Relaxed structures: R-3m RbLaS2(0001) on P-3m1 HfS2(0001)

6 cells of RbLaS2(0001) on 8 of HfS2(0001), with [1-100] along [11-20]; the film is strained by −2.4% and −2.4% in the plane and +2.0% along its normal. The learned potential PET-MAD placed the film on the substrate, for up to three pairs of terminations. DFT then relaxed up to 6 Å on each side of the interface, with the rest of the substrate held and the rest of the film rigid, and the same atoms of each slab alone.

The interface (32 Hf, 18 La, 18 Rb and 100 S atoms), relaxed in r2SCAN+rVV10:
168
Lattice="7.2596 0 0 0 12.5741 0 0 0 60.48" pbc="T T F"
S 1.813 1.04 7.212
S 5.443 1.04 7.212
S 3.628 4.183 7.212
S 7.258 4.183 7.212
S 1.813 7.327 7.212
S 5.443 7.327 7.212
S 3.628 10.47 7.212
S 7.258 10.47 7.212
Hf 1.81 3.13 8.648
Hf 5.439 3.13 8.648
Hf 3.624 6.273 8.648
Hf 7.254 6.273 8.648
Hf 1.81 9.417 8.648
Hf 5.439 9.417 8.648
Hf 3.624 12.56 8.648
Hf 7.254 12.56 8.648
S 3.626 2.088 10.082
S 7.256 2.088 10.082
S 1.812 5.232 10.082
S 5.441 5.232 10.082
S 3.626 8.375 10.082
S 7.256 8.375 10.082
S 1.812 11.519 10.082
S 5.441 11.519 10.082
S 1.815 1.048 13.093
S 5.445 1.048 13.093
S 0 4.191 13.093
S 3.63 4.191 13.093
S 1.815 7.335 13.093
S 5.445 7.335 13.093
S 0 10.478 13.093
S 3.63 10.478 13.093
Hf 0 0 14.529
Hf 3.63 0 14.529
Hf 1.815 3.143 14.529
Hf 5.445 3.143 14.529
Hf 0 6.287 14.529
Hf 3.63 6.287 14.529
Hf 1.815 9.431 14.529
Hf 5.445 9.431 14.529
S 0 2.096 15.965
S 3.63 2.096 15.965
S 1.815 5.239 15.965
S 5.445 5.239 15.965
S 0 8.383 15.965
S 3.63 8.383 15.965
S 1.815 11.526 15.965
S 5.445 11.526 15.965
S 1.815 1.048 18.978
S 5.445 1.048 18.978
S 0 4.191 18.978
S 3.63 4.191 18.978
S 1.815 7.335 18.978
S 5.445 7.335 18.978
S 0 10.478 18.978
S 3.63 10.478 18.978
Hf 0 0 20.414
Hf 3.63 0 20.414
Hf 1.815 3.143 20.414
Hf 5.445 3.143 20.414
Hf 0 6.287 20.414
Hf 3.63 6.287 20.414
Hf 1.815 9.431 20.414
Hf 5.445 9.431 20.414
S 0 2.096 21.85
S 3.63 2.096 21.85
S 1.815 5.239 21.85
S 5.445 5.239 21.85
S 0 8.383 21.85
S 3.63 8.383 21.85
S 1.815 11.526 21.85
S 5.445 11.526 21.85
S 0.007 4.161 24.826
S 3.622 4.185 24.837
S 1.824 7.349 24.801
S 5.436 7.333 24.795
S 0.01 10.496 24.819
S 3.633 10.51 24.827
S 5.44 1.04 24.853
S 1.823 1.054 24.861
Hf 0.008 6.284 26.2
Hf 3.619 6.305 26.248
Hf 5.443 9.43 26.219
Hf 0.009 0 26.266
Hf 3.625 0.015 26.31
Hf 5.435 3.144 26.26
Hf 1.825 3.156 26.296
Hf 1.832 9.448 26.251
S 7.254 2.114 27.743
S 1.801 5.272 27.716
S 5.443 5.273 27.679
S 0.012 8.375 27.658
S 3.644 8.398 27.703
S 1.806 11.525 27.741
S 5.455 11.505 27.73
S 3.64 2.115 27.754
Rb 6.52 0.403 30.65
Rb 6.696 4.561 30.633
Rb 6.335 8.841 30.708
S 4.155 0.395 32.817
S 0.466 2.486 32.773
S 4.179 4.597 32.784
S 0.441 6.71 32.753
S 0.426 10.883 32.783
S 4.117 8.796 32.876
La 1.712 0.4 34.288
La 1.724 4.601 34.263
La 1.684 8.789 34.303
La 5.32 2.502 34.354
La 5.313 6.684 34.368
La 5.306 10.89 34.402
S 6.559 0.416 35.946
S 2.884 2.509 35.904
S 6.572 4.593 35.926
S 2.873 6.682 35.915
S 2.864 10.886 35.935
S 6.543 8.78 35.957
Rb 4.112 0.405 38.218
Rb 0.482 2.501 38.218
Rb 4.112 4.597 38.218
Rb 0.482 6.692 38.218
Rb 4.112 8.788 38.218
Rb 0.482 10.884 38.218
S 1.691 0.406 40.521
S 5.321 2.502 40.521
S 1.691 4.598 40.521
S 5.321 6.693 40.521
S 1.691 8.789 40.521
S 5.321 10.885 40.521
La 6.532 0.405 42.098
La 2.902 2.501 42.098
La 6.532 4.597 42.098
La 2.902 6.692 42.098
La 6.532 8.788 42.098
La 2.902 10.884 42.098
S 4.112 0.406 43.675
S 0.482 2.501 43.675
S 4.112 4.597 43.675
S 0.482 6.693 43.675
S 4.112 8.788 43.675
S 0.482 10.884 43.675
Rb 1.692 0.405 45.977
Rb 5.322 2.501 45.977
Rb 1.692 4.597 45.977
Rb 5.322 6.692 45.977
Rb 1.692 8.788 45.977
Rb 5.322 10.884 45.977
S 6.506 0.407 48.236
S 2.924 2.502 48.235
S 6.506 4.598 48.236
S 2.924 6.693 48.235
S 6.506 8.79 48.236
S 2.924 10.884 48.235
La 4.092 0.403 49.85
La 0.498 2.5 49.78
La 4.092 4.594 49.85
La 0.498 6.691 49.78
La 4.092 8.786 49.85
La 0.498 10.883 49.78
S 1.672 0.406 51.36
S 5.348 2.5 51.405
S 1.672 4.598 51.36
S 5.348 6.691 51.405
S 1.672 8.789 51.36
S 5.348 10.883 51.405
Rb 6.553 0.4 53.397
Rb 6.553 4.592 53.397
Rb 6.553 8.783 53.397

The strained slab of R-3m RbLaS2(0001) alone (18 La, 18 Rb and 36 S atoms), relaxed in r2SCAN+rVV10:
72
Lattice="7.2596 0 0 0 12.5741 0 0 0 35.84" pbc="T T F"
Rb 6.494 0.406 6.627
Rb 6.493 4.596 6.627
Rb 6.493 8.789 6.627
S 4.143 0.406 8.633
S 0.458 2.502 8.567
S 4.142 4.597 8.634
S 0.458 6.693 8.566
S 4.142 8.789 8.633
S 0.458 10.884 8.567
La 1.718 0.405 10.135
La 1.718 4.597 10.136
La 1.718 8.788 10.135
La 5.311 2.502 10.217
La 5.311 6.693 10.216
La 5.311 10.884 10.217
S 2.879 2.501 11.744
S 2.879 6.693 11.744
S 2.879 10.884 11.744
S 6.569 0.406 11.758
S 6.568 4.597 11.758
S 6.569 8.788 11.758
Rb 4.119 0.403 14.042
Rb 0.489 2.499 14.042
Rb 4.119 4.595 14.042
Rb 0.489 6.69 14.042
Rb 4.119 8.786 14.042
Rb 0.489 10.882 14.042
S 1.698 0.404 16.344
S 5.328 2.5 16.344
S 1.698 4.596 16.344
S 5.328 6.691 16.344
S 1.698 8.787 16.344
S 5.328 10.883 16.344
La 6.539 0.403 17.922
La 2.909 2.499 17.922
La 6.539 4.595 17.922
La 2.909 6.69 17.922
La 6.539 8.786 17.922
La 2.909 10.882 17.922
S 4.119 0.404 19.498
S 0.489 2.499 19.498
S 4.119 4.595 19.498
S 0.489 6.691 19.498
S 4.119 8.786 19.498
S 0.489 10.882 19.498
Rb 1.699 0.403 21.8
Rb 5.329 2.499 21.8
Rb 1.699 4.595 21.8
Rb 5.329 6.69 21.8
Rb 1.699 8.786 21.8
Rb 5.329 10.882 21.8
S 6.513 0.405 24.06
S 2.931 2.5 24.059
S 6.513 4.596 24.06
S 2.931 6.691 24.059
S 6.513 8.788 24.06
S 2.931 10.882 24.059
La 0.505 2.498 25.603
La 0.505 6.689 25.603
La 0.505 10.881 25.603
La 4.099 0.401 25.673
La 4.099 4.592 25.673
La 4.099 8.784 25.673
S 1.679 0.405 27.184
S 5.355 2.498 27.228
S 1.679 4.596 27.184
S 5.355 6.689 27.228
S 1.679 8.787 27.184
S 5.355 10.881 27.228
Rb 6.56 0.398 29.22
Rb 6.56 4.59 29.22
Rb 6.56 8.781 29.22
